Relaxed point defects in La6Pt4Sn3 (I4/mcm)

Each is one defect in a periodic cell, named by the atoms that it adds and removes. Nearby atoms may have rearranged, and its site needn't be the most stable one. Unless it was free, the lattice is the bulk crystal's, which may come from another functional.

One interstitial H atom (HLa12Pt8Sn6), relaxed in r2SCAN with the lattice free:
27
Lattice="-7.985 0 -0.0001 3.9924 3.9925 11.2763 15.9698 15.97 22.5528" pbc="T T T"
Pt -2.976 0.995 1.979
La -1.396 2.575 3.763
Sn -3.993 3.971 5.629
Sn -3.993 3.971 9.273
Pt 1.017 4.988 9.273
La -1.406 5.377 11.278
La 2.586 6.557 11.256
Pt 5.01 6.946 13.261
Sn 0 7.963 13.261
Pt 2.974 8.981 13.261
La 5.388 9.359 15.039
La 9.348 10.592 15.119
Sn 3.992 11.956 16.905
H 7.985 11.956 16.905
La 6.621 10.592 18.691
La 2.596 9.359 18.771
Sn 3.992 11.956 20.549
Pt 9.001 10.939 20.555
Pt 6.968 12.972 20.555
La 9.39 13.362 22.532
La 13.383 14.542 22.555
Pt 10.961 14.932 24.532
Sn 7.985 15.948 24.537
La 10.614 17.312 26.396
La 13.34 17.312 29.967
La 17.365 18.545 30.048
Pt 14.952 18.923 31.826
